Relaxed point defects in ZnGaNO (R3m)

Each is one defect in a periodic cell, named by the atoms that it adds and removes. Nearby atoms may have rearranged, and its site needn't be the most stable one. Unless it was free, the lattice is the bulk crystal's, which may come from another functional.

One N vacancy (Ga15N14O15Zn15, charge +3), relaxed in r2SCAN+rVV10:
59
Lattice="-4.7735 -8.268 0 4.7735 -6.4307 -5.2284 3.1824 -7.3493 5.2284" pbc="T T T"
N 1.611 -11.953 -3.271
N 3.2 -9.204 -3.27
N -0.001 -9.186 -3.238
Ga 3.201 -12.857 -2.675
Ga 1.582 -10.103 -2.681
Ga 4.778 -10.126 -2.667
Ga 1.929 -15.812 -2.561
Ga -0.009 -12.487 -2.557
Ga 2.86 -7.532 -2.561
O 3.174 -18.364 -0.771
O 1.573 -15.602 -0.773
O 4.762 -15.614 -0.772
O -0.001 -12.886 -0.769
O 3.183 -12.862 -0.779
O 6.347 -12.848 -0.765
O -1.58 -10.119 -0.771
O 1.6 -10.11 -0.778
O 4.772 -10.102 -0.77
O 0.023 -7.351 -0.774
O 3.209 -7.339 -0.773
O 1.594 -4.601 -0.768
Zn 1.588 -19.271 -0.003
Zn 3.212 -16.552 0.039
Zn 1.62 -13.759 0.016
Zn 4.758 -13.784 -0.01
Zn -3.161 -11.042 -0.004
Zn 0.011 -10.993 0.044
Zn 3.191 -11.034 0.013
Zn -1.558 -8.28 -0.011
Zn 1.571 -8.288 0.038
Zn 4.777 -8.295 0.021
Zn -0.008 -5.51 0.003
Zn 3.157 -5.504 0.026
N 1.562 -19.29 1.968
N -0.011 -16.529 1.98
N -1.596 -13.796 1.985
N 1.592 -13.766 1.968
N 4.762 -13.762 1.961
N -3.188 -11.05 1.967
N 0.001 -11.025 1.991
N 3.182 -11.038 1.974
N -1.569 -8.252 1.961
N 1.609 -8.26 1.99
N -0.013 -5.504 1.969
Ga 0.016 -14.687 2.499
Ga 3.135 -14.698 2.55
Ga -1.557 -11.985 2.547
Ga 1.596 -11.94 2.549
Ga 0.052 -9.197 2.549
Ga 3.188 -9.217 2.508
Ga 1.564 -6.417 2.507
Ga 1.566 -17.411 2.551
Ga 4.75 -11.936 2.564
O 0.034 -14.688 4.457
O 1.591 -11.942 4.458
O 3.188 -9.214 4.464
Zn 3.191 -7.349 4.793
Zn 0.005 -12.839 5.209
Zn 1.576 -10.119 5.211

One N vacancy (Ga15N14O15Zn15, charge +1), loosely relaxed in r2SCAN+rVV10:
59
Lattice="-4.7735 -8.268 0 4.7735 -6.4307 -5.2284 3.1824 -7.3493 5.2284" pbc="T T T"
Zn 0.003 -14.699 -5.155
N -1.586 -11.964 -3.263
N 1.596 -11.954 -3.258
N 3.195 -9.185 -3.265
N 1.61 -6.423 -3.263
Ga 1.595 -15.619 -2.705
Ga 3.192 -12.857 -2.684
Ga 0.005 -12.841 -2.698
Ga 1.584 -10.1 -2.694
Ga 4.772 -10.116 -2.687
Ga 3.166 -7.365 -2.699
O 3.178 -18.364 -0.781
O 1.56 -15.6 -0.809
O 4.763 -15.613 -0.791
O 0.006 -12.899 -0.806
O 3.179 -12.858 -0.769
O -1.578 -10.118 -0.779
O 1.6 -10.107 -0.782
O 4.772 -10.106 -0.773
O 0.016 -7.354 -0.771
O 3.215 -7.339 -0.804
O 1.597 -4.596 -0.772
O 6.395 -12.878 -0.736
Zn 1.59 -19.285 -0.009
Zn 3.17 -16.525 -0.014
Zn 1.601 -13.78 0.025
Zn 4.765 -13.781 -0.008
Zn -3.173 -11.031 -0.005
Zn 0.014 -11.038 -0.008
Zn 3.185 -11.021 0.023
Zn -1.574 -8.277 -0.007
Zn 1.611 -8.27 0.005
Zn 4.777 -8.281 0.022
Zn 0.006 -5.516 0.013
Zn 3.18 -5.514 0.019
N 0.005 -16.541 1.988
N 3.184 -16.535 1.957
N -1.589 -13.777 1.985
N 1.599 -13.783 1.991
N -3.202 -11.012 1.967
N 0 -11.029 1.961
N 3.184 -11.017 1.995
N -1.611 -8.259 1.967
N 1.592 -8.267 1.98
N 0.01 -5.517 1.989
Ga 1.602 -17.457 2.536
Ga 3.192 -14.706 2.545
Ga -1.59 -11.934 2.534
Ga 1.591 -11.942 2.543
Ga 4.768 -11.941 2.544
Ga -0.003 -9.193 2.521
Ga 0.003 -14.701 2.555
Ga 3.182 -9.18 2.557
Ga 1.601 -6.436 2.555
O -0.024 -14.716 4.492
O 1.593 -11.945 4.46
O 3.181 -9.156 4.495
Zn -0.002 -12.852 5.224
Zn 1.575 -10.109 5.218

One N vacancy (Ga15N14O15Zn15, charge -1), loosely relaxed in r2SCAN+rVV10:
59
Lattice="-4.7735 -8.268 0 4.7735 -6.4307 -5.2284 3.1824 -7.3493 5.2284" pbc="T T T"
Zn 3.178 -9.157 -5.198
Zn 0.136 -14.628 -5.114
N -1.574 -11.995 -3.267
N 1.601 -11.957 -3.258
N 3.17 -9.165 -3.225
N 1.615 -6.449 -3.236
Ga 1.473 -15.537 -2.801
Ga 0.019 -12.995 -2.796
Ga 3.2 -12.857 -2.696
Ga 1.577 -10.114 -2.69
Ga 4.754 -10.099 -2.687
Ga 3.234 -7.322 -2.57
O 1.552 -15.592 -0.856
O 0.007 -12.916 -0.855
O 3.174 -18.355 -0.785
O 4.753 -15.629 -0.759
O 3.222 -12.852 -0.774
O -1.584 -10.134 -0.778
O 1.576 -10.132 -0.769
O 4.786 -10.118 -0.769
O -0.007 -7.355 -0.778
O 1.591 -4.582 -0.773
O 6.434 -12.901 -0.727
O 3.119 -7.393 -0.651
Zn 1.604 -19.305 -0.011
Zn 3.134 -16.514 -0.021
Zn 1.613 -13.775 -0.031
Zn 4.801 -13.791 0.02
Zn -0.004 -11.085 -0.021
Zn 3.186 -11.016 0.02
Zn -1.596 -8.279 -0.004
Zn 4.773 -8.271 0.001
Zn 0.009 -5.52 0.007
Zn 3.181 -5.521 -0.002
Zn 1.578 -2.748 -0.003
Zn 1.535 -8.311 0.056
N 1.614 -13.765 1.937
N 0.019 -16.547 1.981
N 3.171 -16.545 1.957
N -1.595 -13.762 1.977
N -3.223 -10.99 1.967
N -0.007 -11.032 1.961
N 3.191 -11.008 1.997
N -1.603 -8.264 1.975
N 1.574 -8.279 2.027
N 0.023 -5.511 1.987
Ga 1.606 -17.49 2.535
Ga 0.021 -14.684 2.5
Ga 3.188 -14.71 2.531
Ga 4.774 -11.96 2.539
Ga -1.613 -11.915 2.53
Ga 1.594 -11.937 2.539
Ga -0.025 -9.199 2.556
Ga 3.186 -9.168 2.569
Ga 1.609 -6.441 2.568
O 0.068 -14.648 4.398
O 1.609 -11.909 4.458
O 3.177 -9.112 4.502
Zn 0.012 -12.843 5.223

One N vacancy (Ga15N14O15Zn15, charge +2, atomic moments summing to 0.6 μB), relaxed in r2SCAN+rVV10:
59
Lattice="-4.7735 -8.268 0 4.7735 -6.4307 -5.2284 3.1824 -7.3493 5.2284" pbc="T T T"
N -1.603 -11.953 -3.261
N 1.606 -11.951 -3.264
N -0.001 -9.188 -3.258
N 3.195 -9.2 -3.266
Ga 3.199 -12.853 -2.682
Ga 1.575 -10.102 -2.681
Ga 4.775 -10.122 -2.678
Ga 1.738 -15.698 -2.637
Ga 0 -12.697 -2.635
Ga 3.026 -7.442 -2.631
O 3.177 -18.363 -0.771
O 1.567 -15.6 -0.784
O 4.766 -15.612 -0.78
O 0.003 -12.889 -0.781
O 3.18 -12.859 -0.776
O 6.364 -12.858 -0.753
O -1.58 -10.118 -0.772
O 1.597 -10.109 -0.777
O 4.772 -10.102 -0.772
O 0.018 -7.352 -0.774
O 3.206 -7.342 -0.78
O 1.598 -4.6 -0.772
Zn 1.588 -19.273 -0.003
Zn 3.189 -16.533 0.008
Zn 1.61 -13.767 0.023
Zn 4.758 -13.781 -0.009
Zn -3.164 -11.041 -0.002
Zn 0.011 -11.019 0.017
Zn 3.188 -11.027 0.015
Zn -1.563 -8.279 -0.008
Zn 1.588 -8.279 0.02
Zn 4.777 -8.287 0.024
Zn 0.001 -5.513 0.006
Zn 3.171 -5.509 0.025
N -0.003 -16.538 1.988
N -1.59 -13.784 1.988
N 1.599 -13.775 1.981
N 4.775 -13.767 1.962
N -3.196 -11.029 1.969
N 0 -11.027 1.976
N 3.182 -11.028 1.982
N -1.588 -8.251 1.964
N 1.597 -8.264 1.985
N 0.003 -5.511 1.977
Ga 1.587 -17.439 2.547
Ga 0.012 -14.695 2.528
Ga 3.166 -14.707 2.547
Ga -1.574 -11.954 2.547
Ga 1.593 -11.942 2.546
Ga 0.02 -9.198 2.539
Ga 3.182 -9.2 2.531
Ga 1.585 -6.427 2.529
Ga 4.758 -11.938 2.552
O 0.016 -14.695 4.473
O 1.595 -11.943 4.458
O 3.185 -9.195 4.477
Zn 3.192 -7.348 5.015
Zn 0.006 -12.84 5.22
Zn 1.575 -10.116 5.217

One Zn vacancy (Ga15N15O15Zn14, charge -2), relaxed in r2SCAN+rVV10:
59
Lattice="-4.7735 -8.268 0 4.7735 -6.4307 -5.2284 3.1824 -7.3493 5.2284" pbc="T T T"
Zn 1.572 -11.995 -5.219
N 0.001 -14.698 -3.151
N -1.59 -11.933 -3.24
N 1.589 -11.936 -3.241
N 0.002 -9.186 -3.236
N 3.179 -9.185 -3.24
N 1.586 -6.434 -3.239
Ga 1.56 -15.6 -2.715
Ga -0.001 -12.898 -2.711
Ga 3.187 -12.861 -2.698
Ga 1.596 -10.107 -2.688
Ga 4.777 -10.104 -2.694
Ga 3.214 -7.329 -2.708
O 3.183 -18.361 -0.765
O 1.618 -15.632 -0.76
O 4.769 -15.618 -0.76
O 3.178 -12.868 -0.782
O 0 -12.832 -0.756
O 6.253 -12.791 -0.813
O -1.576 -10.105 -0.766
O 1.596 -10.106 -0.766
O 4.778 -10.088 -0.775
O 0.005 -7.351 -0.769
O 3.161 -7.36 -0.753
O 1.605 -4.6 -0.772
Zn 0.003 -16.521 0
Zn 3.193 -16.538 0.02
Zn -1.581 -13.785 0.007
Zn 1.589 -13.785 -0.013
Zn 4.84 -13.77 0.015
Zn 6.391 -11.077 0.014
Zn 0.001 -11.017 0.022
Zn 3.204 -11.035 -0.008
Zn -1.657 -8.253 0.011
Zn 1.584 -8.267 0.022
Zn -0.011 -5.497 -0.014
Zn -1.546 -2.703 0.011
Zn 1.56 -2.707 0.009
N -0.003 -5.506 1.95
N 0.005 -16.533 1.97
N -1.589 -13.778 1.975
N 1.594 -13.776 1.955
N -3.172 -11.028 1.983
N 0.004 -11.019 1.992
N 3.186 -11.027 1.954
N -1.584 -8.273 1.986
N 1.591 -8.268 1.984
Ga 1.586 -17.453 2.546
Ga 3.176 -14.694 2.543
Ga -1.591 -11.947 2.547
Ga 1.599 -11.944 2.545
Ga 4.775 -11.942 2.539
Ga -0.004 -14.7 2.578
Ga 0.002 -9.18 2.554
Ga 3.188 -9.18 2.574
Ga 1.594 -6.429 2.576
O 0.102 -14.635 4.417
O 3.191 -9.31 4.413
O 1.577 -11.929 4.455

One Zn vacancy (Ga15N15O15Zn14, charge -1, atomic moments summing to 0.7 μB), relaxed in r2SCAN+rVV10:
59
Lattice="-4.7735 -8.268 0 4.7735 -6.4307 -5.2284 3.1824 -7.3493 5.2284" pbc="T T T"
N -1.596 -11.933 -3.259
N 1.598 -11.934 -3.256
N 3.183 -9.191 -3.258
N 1.58 -6.43 -3.257
N -0.002 -9.184 -3.25
N 0.002 -14.698 -2.984
Ga 1.653 -15.651 -2.697
Ga 3.195 -12.857 -2.698
Ga 0 -12.795 -2.691
Ga 1.591 -10.102 -2.7
Ga 4.78 -10.112 -2.699
Ga 3.125 -7.38 -2.687
O 3.179 -18.351 -0.775
O 1.59 -15.616 -0.779
O 4.759 -15.617 -0.774
O -0.002 -12.857 -0.773
O 3.167 -12.863 -0.785
O 6.276 -12.807 -0.79
O -1.568 -10.114 -0.775
O 1.597 -10.104 -0.781
O 4.772 -10.084 -0.785
O 0.017 -7.354 -0.775
O 3.184 -7.35 -0.771
O 1.607 -4.605 -0.781
Zn 0.001 -16.539 0.023
Zn 3.188 -16.533 0.01
Zn 1.596 -13.778 0.009
Zn 4.821 -13.768 -0.008
Zn 6.384 -11.066 -0.012
Zn 0.008 -11.018 0.016
Zn 3.201 -11.028 -0.003
Zn -1.639 -8.259 -0.009
Zn 1.589 -8.27 0.022
Zn -0.008 -5.503 -0.011
Zn 3.179 -5.513 0.022
Zn 1.567 -2.72 -0.014
N 0.001 -16.53 1.98
N -1.589 -13.781 1.981
N 1.585 -13.778 1.967
N -3.172 -11.033 1.966
N 0.006 -11.022 1.981
N 3.184 -11.02 1.959
N -1.574 -8.267 1.97
N 1.599 -8.266 1.98
N 0.005 -5.511 1.955
Ga 1.581 -17.447 2.539
Ga 3.166 -14.694 2.54
Ga -1.582 -11.952 2.539
Ga 1.6 -11.943 2.545
Ga 4.766 -11.938 2.534
Ga 0.018 -9.183 2.542
Ga -0.012 -14.702 2.6
Ga 3.187 -9.177 2.591
Ga 1.6 -6.434 2.59
O 0.08 -14.651 4.447
O 3.19 -9.279 4.44
O 1.583 -11.933 4.454
Zn -0.016 -12.901 5.218
Zn 1.624 -10.063 5.216

One Ga vacancy (Ga14N15O15Zn15, charge -3), loosely relaxed in r2SCAN+rVV10:
59
Lattice="-4.7735 -8.268 0 4.7735 -6.4307 -5.2284 3.1824 -7.3493 5.2284" pbc="T T T"
Zn 3.183 -9.184 -5.228
N -0.005 -14.704 -3.258
N -1.578 -11.961 -3.261
N 1.582 -11.929 -3.251
N 3.179 -9.188 -3.253
N 1.609 -6.44 -3.252
N 0.013 -9.19 -3.24
Ga 1.591 -15.607 -2.709
Ga 0 -12.869 -2.707
Ga 3.165 -12.866 -2.709
Ga 1.586 -10.106 -2.686
Ga 4.78 -10.112 -2.708
Ga 3.188 -7.348 -2.697
O 3.167 -18.339 -0.77
O 1.59 -15.611 -0.799
O 4.764 -15.613 -0.763
O -0.002 -12.862 -0.796
O 3.169 -12.856 -0.799
O 6.327 -12.86 -0.772
O -1.564 -10.131 -0.769
O 1.6 -10.106 -0.764
O 4.767 -10.113 -0.802
O 0.034 -7.362 -0.765
O 3.183 -7.36 -0.791
O 1.589 -4.593 -0.799
O -3.179 -7.345 -0.616
Zn 1.586 -19.28 -0.002
Zn 3.158 -16.522 0.021
Zn 4.742 -13.764 0.01
Zn -3.171 -11.033 -0.004
Zn 0.008 -11.045 0.023
Zn 3.194 -11.033 0.029
Zn 1.609 -8.264 0.031
Zn -1.625 -8.25 -0.042
Zn 0.01 -5.519 -0.006
Zn 0.003 -16.499 0.072
Zn -1.558 -13.805 0.066
Zn 1.542 -13.804 0.077
N -1.67 -13.734 1.948
N 0.013 -16.602 1.954
N 1.651 -13.753 1.957
N -3.195 -11 1.968
N -0.002 -11.016 1.991
N 3.169 -11.017 1.99
N -1.58 -8.276 1.976
N 1.586 -8.269 1.997
N -0.033 -5.516 1.964
Ga 1.553 -17.429 2.519
Ga 3.132 -14.68 2.525
Ga -1.591 -11.989 2.518
Ga 1.581 -12.003 2.526
Ga 4.763 -11.939 2.519
Ga 0.006 -9.19 2.539
Ga 3.234 -9.148 2.524
Ga 1.628 -6.406 2.517
O 1.595 -11.924 4.467
O 3.173 -9.196 4.467
Zn -1.559 -15.585 5.183
Zn -0.006 -12.899 5.19

One Ga vacancy (Ga14N15O15Zn15, charge -2, atomic moments summing to 0.7 μB), loosely relaxed in r2SCAN+rVV10:
59
Lattice="-4.7735 -8.268 0 4.7735 -6.4307 -5.2284 3.1824 -7.3493 5.2284" pbc="T T T"
Zn 3.178 -9.185 -5.221
N -0.004 -14.699 -3.253
N -1.588 -11.942 -3.258
N 1.586 -11.927 -3.256
N 1.608 -6.431 -3.251
N 0.009 -9.181 -3.239
N 3.182 -9.187 -3.25
Ga 1.592 -15.612 -2.708
Ga 0.002 -12.86 -2.708
Ga 3.169 -12.864 -2.707
Ga 1.589 -10.104 -2.687
Ga 4.779 -10.111 -2.701
Ga 3.186 -7.347 -2.7
O 3.175 -18.352 -0.767
O 1.59 -15.614 -0.794
O 4.763 -15.614 -0.762
O 0.001 -12.853 -0.797
O 3.174 -12.855 -0.795
O 6.337 -12.86 -0.767
O -1.572 -10.12 -0.763
O 1.597 -10.104 -0.764
O 4.767 -10.105 -0.789
O 0.027 -7.354 -0.763
O 3.177 -7.357 -0.79
O 1.592 -4.59 -0.792
Zn 1.589 -19.283 -0.002
Zn 0 -16.499 0.026
Zn 3.166 -16.529 0.019
Zn -1.557 -13.798 0.031
Zn 1.553 -13.796 0.049
Zn 4.748 -13.767 0.01
Zn -3.172 -11.03 0.004
Zn 0.007 -11.035 0.022
Zn 3.189 -11.035 0.02
Zn 1.599 -8.266 0.026
Zn -1.63 -8.238 -0.031
Zn 0.011 -5.514 0
N -0.013 -16.673 1.919
N -1.684 -13.742 1.923
N 1.677 -13.725 1.936
N -3.182 -11.017 1.977
N -0.003 -11.018 1.991
N 3.174 -11.015 1.984
N -1.585 -8.272 1.978
N 1.575 -8.274 1.995
N -0.017 -5.516 1.972
Ga 1.58 -17.425 2.546
Ga 3.147 -14.678 2.539
Ga -1.577 -11.988 2.534
Ga 1.575 -11.982 2.542
Ga 4.765 -11.939 2.526
Ga -0.01 -9.191 2.544
Ga 1.615 -6.426 2.534
Ga 3.183 -9.164 2.554
O 1.597 -11.926 4.469
O 3.173 -9.196 4.474
O 0.004 -14.705 4.56
Zn -1.549 -15.582 5.194
Zn 0.002 -12.92 5.192

One interstitial O atom (Ga15N15O16Zn15, charge -2), loosely relaxed in r2SCAN+rVV10:
61
Lattice="-4.7735 -8.268 0 4.7735 -6.4307 -5.2284 3.1824 -7.3493 5.2284" pbc="T T T"
N 0.018 -14.714 -3.288
N -1.6 -11.948 -3.263
N 1.595 -6.421 -3.263
N 1.591 -11.933 -3.245
N 3.174 -9.189 -3.238
Ga 0.002 -12.884 -2.732
Ga 3.184 -12.858 -2.719
Ga 1.589 -10.104 -2.722
Ga 4.771 -10.115 -2.726
Ga 3.198 -7.342 -2.712
Ga 1.668 -15.668 -2.634
O 3.155 -16.529 -1.775
O 6.37 -12.868 -0.803
O -0.052 -12.814 -0.828
O 3.171 -12.847 -0.787
O -1.57 -10.103 -0.842
O 1.597 -10.085 -0.816
O 4.764 -10.108 -0.795
O 0.007 -7.346 -0.828
O 3.085 -7.34 -0.8
O 1.589 -4.619 -0.808
O 3.22 -18.719 -0.715
O 5.077 -15.484 -0.704
O 1.248 -15.42 -0.742
Zn -3.149 -11.04 -0.06
Zn -1.577 -8.276 -0.055
Zn 3.209 -16.551 0.029
Zn -1.581 -13.778 -0.003
Zn 1.542 -13.705 0.011
Zn 4.784 -13.74 0.001
Zn 6.339 -11.055 -0.001
Zn 0.01 -11.012 -0.04
Zn 3.17 -11.011 -0.016
Zn 1.544 -8.276 0.022
Zn 4.678 -8.267 -0.007
Zn -3.11 -5.599 0.015
Zn 0.024 -5.532 0.005
Zn -1.484 -2.774 0.026
N -3.264 -11.074 1.845
N 3.174 -16.536 1.939
N 0.088 -11.068 1.869
N -1.595 -8.175 1.851
N -0.028 -16.54 1.956
N 1.601 -13.786 1.978
N -1.595 -13.749 1.952
N 3.202 -11.023 1.953
N 1.55 -8.284 1.969
N 0.002 -5.519 1.969
Ga 1.566 -17.456 2.483
Ga -0.021 -14.686 2.497
Ga 3.191 -14.693 2.498
Ga 1.609 -11.948 2.513
Ga 4.776 -11.945 2.522
Ga 3.145 -9.182 2.513
Ga 1.604 -6.438 2.518
Ga -1.592 -11.839 2.609
Ga -0.102 -9.24 2.62
O 0.017 -14.76 4.398
O 1.626 -11.958 4.442
O 3.242 -9.189 4.407
Zn 3.187 -7.361 5.208

One interstitial O atom (Ga15N15O16Zn15, charge -1, atomic moments summing to 0.9 μB), loosely relaxed in r2SCAN+rVV10:
61
Lattice="-4.7735 -8.268 0 4.7735 -6.4307 -5.2284 3.1824 -7.3493 5.2284" pbc="T T T"
N 0.009 -14.69 -3.282
N -1.597 -11.948 -3.257
N 3.196 -9.175 -3.258
N 1.598 -6.423 -3.267
N 1.602 -11.919 -3.239
Ga 0.007 -12.855 -2.723
Ga 3.2 -12.82 -2.713
Ga 1.593 -10.088 -2.732
Ga 4.774 -10.097 -2.679
Ga 3.198 -7.332 -2.709
Ga 1.641 -15.559 -2.637
O 3.091 -16.591 -1.9
O 6.345 -12.907 -0.798
O -0.04 -12.827 -0.822
O 3.179 -12.839 -0.783
O -1.562 -10.089 -0.83
O 1.609 -10.074 -0.824
O 4.776 -10.095 -0.775
O 0.024 -7.336 -0.827
O 3.115 -7.335 -0.8
O 1.594 -4.582 -0.783
O 3.212 -18.681 -0.695
O 4.878 -15.582 -0.735
O 1.335 -15.446 -0.705
Zn -3.132 -11 -0.055
Zn 0.027 -11.015 -0.057
Zn -1.567 -8.251 -0.06
Zn 3.122 -16.599 -0.017
Zn -1.582 -13.774 -0.007
Zn 4.758 -13.78 -0.005
Zn 1.549 -13.694 0.025
Zn 6.333 -11.086 0.006
Zn 3.171 -11.002 -0.006
Zn 1.565 -8.268 0.013
Zn 4.693 -8.25 0.012
Zn -3.114 -5.601 0.023
Zn 0.023 -5.522 0.001
Zn -1.558 -2.775 0.003
N 3.172 -16.541 1.923
N 0.11 -11.095 1.857
N -3.216 -11.042 1.89
N -1.587 -8.137 1.853
N -0.029 -16.551 1.974
N -1.591 -13.787 1.951
N 1.605 -13.793 1.988
N 3.213 -11.025 1.963
N 1.554 -8.29 1.97
N 0.026 -5.481 1.97
Ga 1.573 -17.458 2.486
Ga -0.004 -14.706 2.506
Ga 3.194 -14.704 2.493
Ga 1.635 -11.961 2.516
Ga 4.784 -11.944 2.532
Ga -0.099 -9.249 2.524
Ga 3.148 -9.19 2.526
Ga 1.596 -6.448 2.521
Ga -1.52 -11.939 2.597
O 0.007 -14.755 4.407
O 1.616 -11.957 4.446
O 3.202 -9.203 4.444
Zn 3.186 -7.356 5.212

One interstitial N atom (Ga15N16O15Zn15, charge +1, atomic moments summing to 1.5 μB), loosely relaxed in r2SCAN+rVV10:
61
Lattice="-4.7735 -8.268 0 4.7735 -6.4307 -5.2284 3.1824 -7.3493 5.2284" pbc="T T T"
N 4.321 -6.691 -3.734
N 1.621 -11.919 -3.257
N -1.592 -11.955 -3.231
N 3.163 -9.254 -3.249
N -0.004 -9.202 -3.203
N 0.379 -14.502 -2.881
Ga 3.205 -12.847 -2.696
Ga 1.582 -10.118 -2.657
Ga 4.783 -10.098 -2.676
Ga 2.903 -7.495 -2.669
Ga 1.865 -15.703 -2.538
Ga 0.033 -12.624 -2.543
O 3.185 -18.384 -0.76
O 3.165 -12.859 -0.791
O 6.281 -12.816 -0.84
O -1.605 -10.096 -0.763
O 4.781 -10.097 -0.768
O -0.009 -7.351 -0.756
O 3.194 -7.334 -0.814
O 1.596 -4.587 -0.768
O 1.675 -15.638 -0.675
O 4.808 -15.609 -0.741
O 0.008 -12.785 -0.676
O 1.597 -10.093 -0.75
Zn 1.594 -19.289 0.02
Zn 0.015 -16.53 -0.015
Zn -1.591 -13.766 -0.002
Zn 1.604 -13.766 0.027
Zn 4.745 -13.764 0.009
Zn -3.183 -11.016 0.024
Zn 3.192 -11.034 -0.009
Zn -1.598 -8.27 0.026
Zn 1.585 -8.256 0.014
Zn -3.181 -5.523 0.006
Zn -0.006 -5.502 -0.012
Zn -1.569 -2.79 0.01
Zn 3.265 -16.573 0.071
Zn -0.008 -10.941 0.074
N -0.007 -5.482 1.947
N 0 -16.537 1.955
N -1.596 -13.777 1.967
N 1.556 -13.775 1.984
N 4.661 -13.778 1.978
N 3.184 -11.053 1.951
N -3.167 -11.012 2
N 0.008 -11.006 2.024
N -1.49 -8.254 1.99
N 1.635 -8.252 1.972
Ga 1.567 -17.446 2.548
Ga -0.013 -14.701 2.506
Ga 1.592 -11.948 2.542
Ga 3.202 -9.226 2.474
Ga 1.565 -6.403 2.476
Ga 3.098 -14.711 2.563
Ga -1.57 -11.959 2.551
Ga 4.76 -11.953 2.552
Ga 0.083 -9.178 2.573
O -0.001 -14.708 4.441
O 3.187 -9.269 4.386
O 1.582 -11.96 4.451
Zn 3.121 -7.373 4.833

One interstitial N atom (Ga15N16O15Zn15, charge +3), loosely relaxed in r2SCAN+rVV10:
61
Lattice="-4.7735 -8.268 0 4.7735 -6.4307 -5.2284 3.1824 -7.3493 5.2284" pbc="T T T"
N 4.347 -6.686 -3.769
N 1.616 -11.943 -3.264
N 3.194 -9.22 -3.258
N -1.619 -11.921 -3.241
N 0.003 -9.189 -3.207
N 0.356 -14.51 -3.048
Ga 3.21 -12.853 -2.675
Ga 1.587 -10.112 -2.666
Ga 4.794 -10.113 -2.656
Ga 2.013 -15.834 -2.494
Ga -0.007 -12.425 -2.498
Ga 2.756 -7.575 -2.523
O 3.182 -18.371 -0.756
O 3.176 -12.86 -0.784
O 6.302 -12.819 -0.809
O -1.585 -10.109 -0.759
O 1.599 -10.106 -0.764
O 4.773 -10.099 -0.762
O 0.009 -7.349 -0.762
O 3.192 -7.344 -0.76
O 1.593 -4.592 -0.76
O 1.623 -15.621 -0.712
O 4.781 -15.607 -0.743
O -0.001 -12.839 -0.713
Zn 1.591 -19.27 0.013
Zn 1.621 -13.755 0.019
Zn 4.749 -13.771 0.004
Zn -3.161 -11.031 0.016
Zn 3.193 -11.039 0.005
Zn -1.576 -8.277 0.008
Zn 4.783 -8.288 0.014
Zn -0.013 -5.502 -0.007
Zn 3.157 -5.498 0.022
Zn -1.591 -2.782 -0.008
Zn 3.248 -16.57 0.077
Zn 0.004 -10.958 0.083
Zn 1.554 -8.287 0.054
N -0.011 -16.52 1.972
N -1.596 -13.795 1.98
N 1.577 -13.757 1.967
N 4.713 -13.759 1.976
N -3.161 -11.048 1.991
N 0.003 -11.012 2.022
N 3.183 -11.05 1.962
N -1.523 -8.254 1.978
N 1.624 -8.251 2.001
N -0.022 -5.484 1.955
Ga 0.015 -14.682 2.485
Ga 3.201 -9.233 2.473
Ga 1.551 -6.396 2.475
Ga 1.553 -17.404 2.559
Ga 3.098 -14.696 2.562
Ga -1.55 -11.995 2.559
Ga 1.596 -11.938 2.553
Ga 4.754 -11.93 2.574
Ga 0.089 -9.188 2.579
O 0.025 -14.699 4.438
O 3.192 -9.255 4.418
O 1.579 -11.95 4.461
Zn 3.149 -7.363 4.629
Zn 0.001 -12.866 5.216

One interstitial N atom (Ga15N16O15Zn15, charge -1), loosely relaxed in r2SCAN+rVV10:
61
Lattice="-4.7735 -8.268 0 4.7735 -6.4307 -5.2284 3.1824 -7.3493 5.2284" pbc="T T T"
Zn 1.533 -11.967 -5.177
Zn 4.723 -6.463 -5.209
N -0.025 -14.653 -3.23
N -1.624 -11.905 -3.221
N 1.549 -11.901 -3.219
N 3.131 -9.15 -3.244
Ga 1.571 -15.566 -2.678
Ga -0.035 -12.828 -2.662
Ga 3.165 -12.801 -2.711
Ga 1.552 -10.066 -2.677
Ga 4.753 -10.039 -2.731
Ga 3.15 -7.311 -2.704
O 1.525 -15.564 -0.76
O 4.558 -15.55 -0.802
O 3.164 -12.812 -0.795
O 6.307 -12.799 -0.793
O 4.752 -10.081 -0.795
O -1.498 -10.044 -0.754
O 1.586 -10.047 -0.768
O 3.194 -7.379 -0.788
O -0.056 -7.232 -0.8
O 1.773 -4.781 -0.752
O 3.141 -18.363 -0.693
O 0.022 -12.817 -0.746
O 0.322 -2.895 -0.597
Zn 1.52 -8.169 -0.072
Zn 3.077 -16.514 0.036
Zn 6.139 -16.507 0.015
Zn 1.612 -13.743 0.018
Zn 4.752 -13.743 -0.002
Zn 3.174 -10.99 -0.006
Zn 6.303 -11.013 0.037
Zn 4.76 -8.281 0.019
Zn -1.59 -8.195 0.007
Zn -0.011 -5.309 -0.038
Zn -1.462 -13.87 0.07
Zn 0.07 -10.996 0.051
Zn -2.774 -11.191 0.175
N 3.153 -10.994 1.949
N 1.492 -8.178 1.868
N -0.032 -5.439 1.944
N -0.041 -16.519 1.984
N 3.138 -16.495 2
N -1.593 -13.75 2.028
N 1.554 -13.744 1.979
N 4.745 -13.732 1.965
N -0.017 -10.978 2.011
N -1.635 -8.206 1.964
N -3.139 -10.991 2.092
Ga 3.154 -14.646 2.527
Ga -0.044 -9.122 2.528
Ga 3.066 -9.123 2.483
Ga 1.545 -6.374 2.516
Ga 1.548 -17.423 2.563
Ga -0.017 -14.692 2.576
Ga -1.57 -11.926 2.638
Ga 1.574 -11.904 2.562
Ga 4.737 -11.893 2.599
N 2.735 -9.018 4.331
O -0.029 -14.692 4.48
O 1.448 -11.956 4.456
